Relaxed structures: Pm-3m TmIn3(100) on P63/mmc Ti2AlN(10-10)

6 cells of TmIn3(100) on 3 of Ti2AlN(10-10), with [010] along [1-210]; the film is strained by −0.4% and −2.0% in the plane and +1.3% along its normal. The learned potential PET-MAD placed the film on the substrate, for up to three pairs of terminations. DFT then relaxed up to 6 Å on each side of the interface, with the rest of the substrate held and the rest of the film rigid, and the same atoms of each slab alone.

The interface (30 Al, 54 In, 30 N, 60 Ti and 18 Tm atoms), relaxed in r2SCAN+rVV10:
192
Lattice="8.9254 0 0 0 13.6051 0 0 0 40.32" pbc="T T F"
Al 0.002 10.201 6.865
Al 2.977 10.201 6.865
Al 5.952 10.201 6.865
Ti 1.49 7.944 7.596
Ti 4.465 7.944 7.596
Ti 7.44 7.944 7.596
Ti 1.492 12.457 7.599
Ti 4.468 12.457 7.599
Ti 7.443 12.457 7.599
N 0.001 0.047 8.223
N 2.977 0.047 8.223
N 5.952 0.047 8.223
N 0.003 6.752 8.224
N 2.978 6.752 8.224
N 5.953 6.752 8.224
Ti 1.489 1.142 9.137
Ti 4.464 1.142 9.137
Ti 7.439 1.142 9.137
Ti 1.491 5.659 9.138
Ti 4.466 5.659 9.138
Ti 7.441 5.659 9.138
Al 1.488 10.204 9.244
Al 4.464 10.204 9.244
Al 7.439 10.204 9.244
Al 0.003 3.402 10.023
Al 2.978 3.402 10.023
Al 5.953 3.402 10.023
Ti 0.001 7.959 10.024
Ti 2.976 7.959 10.024
Ti 5.951 7.959 10.024
Ti 0 12.447 10.025
Ti 2.975 12.447 10.025
Ti 5.95 12.447 10.025
N 1.488 0.016 10.866
N 4.463 0.016 10.866
N 7.439 0.016 10.866
N 1.488 6.785 10.866
N 4.463 6.785 10.866
N 7.439 6.785 10.866
Ti 0.001 1.163 11.732
Ti 2.976 1.163 11.732
Ti 5.951 1.163 11.732
Ti 0.001 5.64 11.731
Ti 2.976 5.64 11.731
Ti 5.951 5.64 11.731
Al 0 10.204 11.731
Al 2.975 10.204 11.731
Al 5.95 10.204 11.731
Al 1.488 3.401 12.573
Al 4.463 3.401 12.573
Al 7.438 3.401 12.573
Ti 1.488 7.973 12.573
Ti 4.463 7.973 12.573
Ti 7.438 7.973 12.573
Ti 1.488 12.435 12.573
Ti 4.463 12.435 12.573
Ti 7.438 12.435 12.573
N 0 0 13.432
N 2.975 0 13.432
N 5.95 0 13.432
N 0 6.803 13.432
N 2.975 6.803 13.432
N 5.95 6.803 13.432
Ti 1.484 1.149 14.293
Ti 4.466 1.149 14.293
Ti 7.438 1.162 14.329
Ti 7.438 5.64 14.328
Ti 1.484 5.654 14.292
Ti 4.466 5.654 14.293
Al 1.473 10.204 14.273
Al 4.478 10.204 14.273
Al 7.438 10.204 14.313
Al 0.05 3.401 15.006
Al 2.975 3.401 14.994
Al 5.901 3.401 15.006
Ti 2.975 7.977 15.131
Ti 2.975 12.43 15.131
Ti 5.959 7.981 15.17
Ti 8.917 7.981 15.17
Ti 5.959 12.427 15.17
Ti 8.917 12.427 15.17
N 7.438 6.849 16.04
N 1.484 6.857 16.018
N 4.466 6.857 16.019
N 1.484 13.55 16.019
N 4.466 13.55 16.019
N 7.438 13.559 16.04
Ti 2.975 1.14 16.786
Ti 2.975 5.662 16.785
Al 2.976 10.204 16.767
Ti 0.012 1.147 16.876
Ti 5.939 1.147 16.875
Ti 0.012 5.655 16.876
Ti 5.939 5.655 16.876
Al 5.975 10.204 16.89
Al 8.902 10.204 16.891
Al 7.439 3.401 17.167
Al 1.576 3.401 17.353
Al 4.375 3.401 17.352
Ti 7.438 7.946 17.843
Ti 1.525 7.968 17.796
Ti 4.426 7.969 17.797
Ti 1.525 12.439 17.796
Ti 4.426 12.438 17.796
Ti 7.438 12.462 17.843
N 2.975 0.045 18.525
N 2.975 6.756 18.524
N 0.054 6.915 18.757
N 5.897 6.915 18.758
N 0.053 13.493 18.757
N 5.898 13.493 18.758
Ti 7.438 1.115 19.314
Ti 1.504 1.177 19.288
Ti 4.447 1.177 19.288
Al 6.043 3.401 19.334
Al 8.833 3.401 19.335
Ti 1.505 5.625 19.288
Ti 4.447 5.625 19.288
Ti 7.438 5.687 19.314
In 2.973 10.204 19.582
In 7.436 10.204 19.607
Al 2.977 3.401 19.785
Tm 0.403 7.987 21.068
Tm 5.55 7.985 21.07
Tm 0.404 12.42 21.07
Tm 5.549 12.423 21.073
In 2.977 0.92 21.728
In 2.977 5.881 21.728
In 7.441 1.193 21.985
Tm 0.798 3.4 21.977
Tm 5.158 3.4 21.976
In 7.441 5.608 21.985
In 0.752 10.202 23.458
In 5.205 10.203 23.458
In 2.978 8.114 23.665
In 2.978 12.291 23.664
In 7.441 8.079 23.772
In 7.441 12.326 23.772
In 0.788 0.979 23.979
In 5.169 0.978 23.978
In 0.788 5.822 23.978
In 5.169 5.822 23.978
In 2.978 3.4 24.059
In 7.441 3.4 24.107
In 2.979 10.203 25.997
In 7.442 10.202 26.027
In 2.979 1.06 26.205
In 7.442 1.058 26.201
Tm 0.758 3.4 26.248
Tm 5.199 3.4 26.247
In 2.979 5.74 26.205
In 7.441 5.742 26.201
Tm 0.75 8.008 26.2
Tm 5.208 8.008 26.2
Tm 0.75 12.396 26.2
Tm 5.208 12.396 26.199
In 0.748 1.132 28.472
In 5.21 1.132 28.472
In 2.979 3.4 28.472
In 7.442 3.4 28.472
In 0.748 5.667 28.472
In 5.21 5.667 28.472
In 2.979 7.935 28.472
In 7.442 7.935 28.472
In 0.748 10.202 28.472
In 5.21 10.202 28.472
In 2.979 12.47 28.472
In 7.442 12.47 28.472
Tm 0.747 3.398 30.766
Tm 5.21 3.398 30.766
Tm 0.747 7.933 30.766
Tm 5.21 7.933 30.766
Tm 0.747 12.468 30.766
Tm 5.21 12.468 30.766
In 2.979 1.134 30.902
In 7.442 1.134 30.902
In 2.979 5.669 30.902
In 7.442 5.669 30.902
In 2.979 10.204 30.902
In 7.442 10.204 30.902
In 0.752 1.129 33.282
In 5.214 1.129 33.282
In 2.98 3.397 33.289
In 7.443 3.397 33.289
In 0.752 5.664 33.282
In 5.214 5.664 33.282
In 2.98 7.932 33.289
In 7.443 7.932 33.289
In 0.752 10.199 33.282
In 5.214 10.199 33.282
In 2.98 12.467 33.289
In 7.443 12.467 33.289

The strained slab of Pm-3m TmIn3(100) alone (54 In and 18 Tm atoms), relaxed in r2SCAN+rVV10:
72
Lattice="8.9254 0 0 0 13.6051 0 0 0 25.6" pbc="T T F"
In 2.98 1.132 6.992
In 7.442 1.132 6.992
In 2.98 5.667 6.992
In 7.442 5.667 6.992
In 2.98 10.202 6.992
In 7.442 10.202 6.992
Tm 0.748 3.4 7.157
Tm 5.211 3.4 7.157
Tm 0.748 7.935 7.157
Tm 5.211 7.935 7.157
Tm 0.748 12.47 7.157
Tm 5.211 12.47 7.157
In 2.98 3.4 9.345
In 7.442 3.4 9.345
In 2.98 7.935 9.345
In 7.442 7.935 9.345
In 2.98 12.47 9.345
In 7.442 12.47 9.345
In 0.748 1.132 9.35
In 5.211 1.132 9.35
In 0.748 5.667 9.35
In 5.211 5.667 9.35
In 0.748 10.202 9.35
In 5.211 10.202 9.35
In 2.98 1.132 11.672
In 7.443 1.132 11.672
Tm 0.749 3.4 11.664
Tm 5.211 3.4 11.664
In 2.98 5.667 11.672
In 7.443 5.667 11.672
Tm 0.749 7.935 11.664
Tm 5.211 7.935 11.664
In 2.98 10.202 11.672
In 7.443 10.202 11.672
Tm 0.749 12.47 11.664
Tm 5.211 12.47 11.664
In 0.749 1.132 13.942
In 5.212 1.132 13.942
In 2.98 3.4 13.942
In 7.443 3.4 13.942
In 0.749 5.667 13.942
In 5.212 5.667 13.942
In 2.98 7.935 13.942
In 7.443 7.935 13.942
In 0.749 10.202 13.942
In 5.212 10.202 13.942
In 2.98 12.47 13.942
In 7.443 12.47 13.942
Tm 0.748 3.398 16.236
Tm 5.211 3.398 16.236
Tm 0.748 7.933 16.236
Tm 5.211 7.933 16.236
Tm 0.748 12.468 16.236
Tm 5.211 12.468 16.236
In 2.981 1.134 16.371
In 7.443 1.134 16.371
In 2.981 5.669 16.371
In 7.443 5.669 16.371
In 2.981 10.204 16.371
In 7.443 10.204 16.371
In 0.753 1.129 18.752
In 5.216 1.129 18.752
In 2.982 3.397 18.759
In 7.444 3.397 18.759
In 0.753 5.664 18.752
In 5.216 5.664 18.752
In 2.982 7.932 18.759
In 7.444 7.932 18.759
In 0.753 10.199 18.752
In 5.216 10.199 18.752
In 2.982 12.467 18.759
In 7.444 12.467 18.759
